Relaxed structures from a DFT study of MoO2Cl2 adsorbed on bare anatase TiO2(101)

They can include metastable forms and reference structures, such as a clean host or a free molecule. Learned potentials proposed many of the starting structures, and made any amorphous part.

A slab (Cl2MoO98Ti48), relaxed in r2SCAN+rVV10 with the first 36 atoms held:
149
Lattice="11.3252 0 0 0 10.2475 0 0 0 34" pbc="T T F"
O 3.773 1.525 5
O 7.548 1.525 5
O 11.323 1.525 5
O 1.885 6.649 5
O 5.661 6.649 5
O 9.436 6.649 5
O 1.886 3.627 5.66
O 5.661 3.627 5.66
O 9.436 3.627 5.66
O 3.773 8.751 5.66
O 7.548 8.751 5.66
O 11.323 8.751 5.66
Ti 3.774 3.12 5.878
Ti 7.549 3.12 5.878
Ti 11.324 3.12 5.878
Ti 1.886 8.243 5.878
Ti 5.661 8.243 5.878
Ti 9.436 8.243 5.878
Ti 3.773 0.345 6.408
Ti 7.548 0.345 6.408
Ti 11.323 0.345 6.408
O 3.773 5.083 6.402
O 7.548 5.083 6.402
O 11.323 5.083 6.402
Ti 1.885 5.469 6.408
Ti 5.66 5.469 6.408
Ti 9.435 5.469 6.408
O 1.886 10.207 6.402
O 5.661 10.207 6.402
O 9.436 10.207 6.402
O 3.773 2.171 7.378
O 7.549 2.171 7.378
O 11.324 2.171 7.378
O 1.886 7.295 7.378
O 5.661 7.295 7.378
O 9.436 7.295 7.378
O -0.001 10.167 8.449
O 7.549 10.169 8.448
O 1.886 5.039 8.456
O 5.661 5.035 8.468
O 9.434 5.039 8.453
O 3.772 10.165 8.453
Ti 3.774 1.674 9.3
Ti 7.547 1.678 9.317
Ti 11.323 1.677 9.318
Ti 1.882 6.793 9.322
Ti 5.665 6.772 9.32
Ti 9.436 6.793 9.322
O 1.889 2.074 9.372
O 5.657 2.075 9.375
O 9.435 2.077 9.369
O 3.775 7.189 9.37
O 7.548 7.19 9.371
O 11.323 7.194 9.37
O 1.887 8.688 9.939
O 5.661 8.69 9.928
O 9.435 8.69 9.941
O -0.001 3.567 9.952
O 3.773 3.564 9.957
O 7.546 3.566 9.958
Ti 5.658 3.945 10.041
Ti 1.888 3.954 10.003
Ti 9.435 3.954 9.999
Ti 3.78 9.051 9.996
Ti 7.543 9.073 9.984
Ti 11.323 9.077 9.989
O 3.78 0.611 10.837
O 7.543 0.618 10.838
O 11.321 0.617 10.837
O 1.891 5.741 10.848
O 9.439 5.737 10.844
O 5.656 5.737 10.861
O 7.527 8.666 11.942
O 1.889 3.544 11.973
O 5.659 3.53 12.008
O 9.429 3.54 11.971
O 3.784 8.648 11.967
O 0.011 8.671 11.956
Ti 3.776 0.228 12.734
Ti 7.549 0.219 12.792
Ti 11.321 0.216 12.802
O 1.886 0.611 12.84
O 9.436 0.608 12.844
Ti 1.877 5.33 12.821
Ti 5.669 5.294 12.83
Ti 9.438 5.325 12.816
O 5.656 0.592 12.881
O 0 5.71 12.868
O 3.777 5.717 12.882
O 7.545 5.709 12.863
O 11.321 2.091 13.44
O 1.883 7.204 13.449
O 9.441 7.215 13.39
O 3.773 2.076 13.473
O 7.545 2.078 13.47
Ti 1.886 2.486 13.501
Ti 9.435 2.49 13.505
O 5.661 7.202 13.483
Ti 3.78 7.567 13.521
Ti 7.549 7.608 13.466
Ti 11.321 7.619 13.485
Ti 5.658 2.46 13.605
O 3.734 9.392 14.305
O 7.584 9.372 14.315
O 11.322 9.379 14.339
O 5.657 4.246 14.386
O 1.902 4.257 14.361
O 9.435 4.253 14.359
O 1.837 2.036 15.442
O 7.633 7.149 15.404
O 11.288 7.143 15.433
O 5.672 2.022 15.535
O 9.446 2.014 15.452
O 3.73 7.193 15.527
Ti 3.771 9.103 16.17
O 5.667 9.458 16.206
Ti 7.515 9.011 16.33
Ti 5.697 3.816 16.412
Ti 9.438 3.84 16.417
Ti 1.865 3.874 16.399
O 7.56 4.223 16.412
O 11.323 4.248 16.396
O 3.78 4.307 16.441
Ti 11.308 8.977 16.388
O 1.877 9.373 16.372
O 9.428 9.368 16.375
Ti 1.859 1.094 16.947
Ti 7.56 6.221 16.909
Ti 11.311 6.211 16.944
Ti 9.436 1.065 16.957
O 5.699 5.729 17.036
O 3.734 0.616 17.06
O 1.874 5.731 17.134
Ti 3.795 6.129 17.062
O 7.564 0.568 17.172
O 11.313 0.558 17.182
Ti 5.666 1.047 17.164
O 9.434 5.696 17.178
O 1.884 2.702 17.806
O 9.447 2.676 17.822
O 7.403 7.834 17.758
O 11.321 7.815 17.804
O 4.012 8.039 17.801
O 5.663 2.712 17.881
O 5.469 10.007 18.895
Cl 3.987 5.937 19.509
Mo 4.762 8.523 19.488
O 3.499 9.024 20.452
Cl 6.364 7.752 20.887

A slab (Cl2MoO98Ti48), relaxed in r2SCAN+rVV10 with the first 36 atoms held:
149
Lattice="11.3252 0 0 0 10.2475 0 0 0 34" pbc="T T F"
O 3.773 1.525 5
O 7.548 1.525 5
O 11.323 1.525 5
O 1.885 6.649 5
O 5.661 6.649 5
O 9.436 6.649 5
O 1.886 3.627 5.66
O 5.661 3.627 5.66
O 9.436 3.627 5.66
O 3.773 8.751 5.66
O 7.548 8.751 5.66
O 11.323 8.751 5.66
Ti 3.774 3.12 5.878
Ti 7.549 3.12 5.878
Ti 11.324 3.12 5.878
Ti 1.886 8.243 5.878
Ti 5.661 8.243 5.878
Ti 9.436 8.243 5.878
Ti 3.773 0.345 6.408
Ti 7.548 0.345 6.408
Ti 11.323 0.345 6.408
O 3.773 5.083 6.402
O 7.548 5.083 6.402
O 11.323 5.083 6.402
Ti 1.885 5.469 6.408
Ti 5.66 5.469 6.408
Ti 9.435 5.469 6.408
O 1.886 10.207 6.402
O 5.661 10.207 6.402
O 9.436 10.207 6.402
O 3.773 2.171 7.378
O 7.549 2.171 7.378
O 11.324 2.171 7.378
O 1.886 7.295 7.378
O 5.661 7.295 7.378
O 9.436 7.295 7.378
O 3.774 10.169 8.447
O 7.55 10.167 8.449
O 1.886 5.035 8.467
O 5.659 5.038 8.453
O 9.436 5.038 8.456
O 11.322 10.165 8.452
Ti 0 1.673 9.3
Ti 3.772 1.677 9.316
Ti 7.548 1.676 9.318
Ti 1.89 6.771 9.32
Ti 5.661 6.793 9.322
Ti 9.432 6.792 9.322
O 1.883 2.074 9.376
O 5.66 2.076 9.368
O 9.439 2.073 9.372
O 0 7.188 9.37
O 3.773 7.189 9.371
O 7.549 7.193 9.37
O 1.886 8.689 9.927
O 5.661 8.689 9.94
O 9.437 8.688 9.938
O 3.771 3.565 9.958
O 7.55 3.566 9.952
O 11.324 3.564 9.956
Ti 1.883 3.944 10.04
Ti 5.66 3.953 9.999
Ti 9.438 3.953 10.003
Ti 0.005 9.05 9.996
Ti 3.769 9.072 9.984
Ti 7.549 9.076 9.989
O 0.005 0.61 10.837
O 3.768 0.617 10.838
O 7.546 0.616 10.836
O 5.664 5.735 10.843
O 9.441 5.74 10.848
O 1.881 5.736 10.861
O 3.753 8.664 11.942
O 1.884 3.528 12.007
O 5.655 3.538 11.97
O 9.44 3.542 11.973
O 0.01 8.646 11.967
O 7.561 8.67 11.955
Ti 0.002 0.226 12.734
Ti 3.774 0.217 12.792
Ti 7.547 0.214 12.801
O 5.662 0.606 12.844
O 9.437 0.609 12.839
Ti 1.895 5.293 12.829
Ti 5.664 5.323 12.816
Ti 9.428 5.328 12.82
O 1.882 0.59 12.881
O 0.003 5.714 12.882
O 3.771 5.707 12.863
O 7.551 5.708 12.868
O 7.547 2.089 13.439
O 5.666 7.213 13.389
O 9.434 7.202 13.448
O 3.771 2.075 13.47
O 11.323 2.074 13.472
Ti 5.661 2.488 13.505
Ti 9.437 2.483 13.5
O 1.887 7.2 13.482
Ti 0.005 7.564 13.521
Ti 3.775 7.606 13.464
Ti 7.546 7.617 13.484
Ti 1.884 2.458 13.603
O 3.809 9.369 14.314
O 7.548 9.377 14.338
O 11.285 9.39 14.305
O 1.883 4.244 14.385
O 5.66 4.251 14.359
O 9.453 4.255 14.361
O 9.387 2.033 15.441
O 3.859 7.145 15.402
O 7.514 7.14 15.431
O 1.898 2.02 15.534
O 5.672 2.011 15.452
O 11.281 7.191 15.525
Ti 11.321 9.099 16.17
O 1.892 9.456 16.205
Ti 3.741 9.009 16.329
Ti 1.922 3.812 16.412
Ti 5.663 3.837 16.417
Ti 9.416 3.871 16.398
O 3.786 4.221 16.412
O 7.549 4.245 16.396
O 0.005 4.303 16.44
Ti 7.534 8.975 16.387
O 5.654 9.366 16.374
O 9.428 9.37 16.371
Ti 9.409 1.091 16.947
Ti 3.786 6.218 16.907
Ti 7.536 6.208 16.943
Ti 5.661 1.062 16.956
O 1.924 5.727 17.034
O 11.285 0.613 17.06
O 9.424 5.729 17.132
Ti 0.021 6.125 17.061
O 3.789 0.565 17.171
O 7.539 0.556 17.181
Ti 1.891 1.044 17.162
O 5.659 5.693 17.177
O 5.672 2.672 17.822
O 9.434 2.699 17.805
O 3.628 7.832 17.756
O 7.546 7.812 17.803
O 0.236 8.035 17.8
O 1.888 2.709 17.881
O 1.695 10.002 18.896
Cl 0.209 5.929 19.504
Mo 0.987 8.517 19.486
O 11.048 9.018 20.451
Cl 2.587 7.741 20.884

A slab (Cl2MoO98Ti48), relaxed in r2SCAN+rVV10 with the first 36 atoms held:
149
Lattice="11.3252 0 0 0 10.2475 0 0 0 34" pbc="T T F"
O 3.773 1.525 5
O 7.548 1.525 5
O 11.323 1.525 5
O 1.885 6.649 5
O 5.661 6.649 5
O 9.436 6.649 5
O 1.886 3.627 5.66
O 5.661 3.627 5.66
O 9.436 3.627 5.66
O 3.773 8.751 5.66
O 7.548 8.751 5.66
O 11.323 8.751 5.66
Ti 3.774 3.12 5.878
Ti 7.549 3.12 5.878
Ti 11.324 3.12 5.878
Ti 1.886 8.243 5.878
Ti 5.661 8.243 5.878
Ti 9.436 8.243 5.878
Ti 3.773 0.345 6.408
Ti 7.548 0.345 6.408
Ti 11.323 0.345 6.408
O 3.773 5.083 6.402
O 7.548 5.083 6.402
O 11.323 5.083 6.402
Ti 1.885 5.469 6.408
Ti 5.66 5.469 6.408
Ti 9.435 5.469 6.408
O 1.886 10.207 6.402
O 5.661 10.207 6.402
O 9.436 10.207 6.402
O 3.773 2.171 7.378
O 7.549 2.171 7.378
O 11.324 2.171 7.378
O 1.886 7.295 7.378
O 5.661 7.295 7.378
O 9.436 7.295 7.378
O 0 10.167 8.449
O 7.549 10.169 8.448
O 1.886 5.039 8.456
O 5.661 5.035 8.468
O 9.434 5.039 8.453
O 3.772 10.165 8.453
Ti 3.774 1.673 9.3
Ti 7.547 1.677 9.317
Ti 11.323 1.677 9.318
Ti 1.882 6.792 9.322
Ti 5.665 6.772 9.32
Ti 9.436 6.793 9.322
O 1.889 2.074 9.372
O 5.658 2.074 9.375
O 9.435 2.077 9.369
O 3.775 7.189 9.37
O 7.548 7.19 9.371
O 11.324 7.194 9.37
O 1.887 8.688 9.939
O 5.661 8.689 9.928
O 9.436 8.689 9.941
O 0 3.567 9.952
O 3.774 3.564 9.957
O 7.546 3.566 9.958
Ti 5.658 3.945 10.041
Ti 1.888 3.954 10.003
Ti 9.435 3.954 9.999
Ti 3.78 9.051 9.996
Ti 7.544 9.073 9.985
Ti 11.324 9.077 9.989
O 3.78 0.611 10.837
O 7.543 0.618 10.838
O 11.321 0.617 10.837
O 1.891 5.741 10.848
O 9.439 5.736 10.843
O 5.656 5.737 10.861
O 7.527 8.666 11.943
O 1.889 3.544 11.973
O 5.659 3.53 12.007
O 9.43 3.54 11.971
O 3.785 8.648 11.967
O 0.011 8.671 11.956
Ti 3.776 0.228 12.734
Ti 7.549 0.219 12.792
Ti 11.322 0.216 12.802
O 1.887 0.611 12.84
O 9.437 0.608 12.844
Ti 1.878 5.33 12.821
Ti 5.67 5.295 12.829
Ti 9.439 5.325 12.817
O 5.657 0.592 12.881
O 0.001 5.709 12.868
O 3.778 5.716 12.882
O 7.546 5.709 12.863
O 11.322 2.09 13.44
O 1.884 7.204 13.449
O 9.441 7.215 13.39
O 3.773 2.076 13.473
O 7.546 2.077 13.47
Ti 1.887 2.485 13.501
Ti 9.436 2.489 13.506
O 5.662 7.201 13.483
Ti 3.78 7.566 13.522
Ti 7.55 7.608 13.466
Ti 11.321 7.619 13.485
Ti 5.659 2.46 13.604
O 3.734 9.392 14.306
O 7.585 9.371 14.315
O 11.323 9.379 14.339
O 5.658 4.246 14.385
O 1.902 4.257 14.361
O 9.435 4.253 14.359
O 1.838 2.035 15.442
O 7.634 7.148 15.404
O 11.289 7.143 15.432
O 5.673 2.022 15.534
O 9.447 2.014 15.452
O 3.73 7.193 15.526
Ti 3.771 9.102 16.171
O 5.667 9.458 16.205
Ti 7.515 9.011 16.33
Ti 5.697 3.815 16.412
Ti 9.438 3.84 16.418
Ti 1.865 3.874 16.398
O 7.561 4.223 16.412
O 11.324 4.248 16.396
O 3.78 4.305 16.44
Ti 11.308 8.977 16.388
O 1.878 9.373 16.372
O 9.428 9.368 16.376
Ti 1.859 1.093 16.947
Ti 7.56 6.22 16.908
Ti 11.311 6.211 16.944
Ti 9.436 1.064 16.957
O 5.699 5.729 17.034
O 3.735 0.615 17.061
O 1.874 5.731 17.133
Ti 3.796 6.128 17.061
O 7.564 0.568 17.172
O 11.314 0.558 17.181
Ti 5.665 1.047 17.163
O 9.434 5.696 17.178
O 1.884 2.702 17.805
O 9.447 2.675 17.822
O 7.401 7.834 17.758
O 11.321 7.815 17.804
O 4.013 8.037 17.8
O 5.663 2.711 17.881
O 5.472 10.004 18.897
Cl 3.986 5.93 19.504
Mo 4.766 8.518 19.486
O 3.503 9.018 20.452
Cl 6.366 7.74 20.883
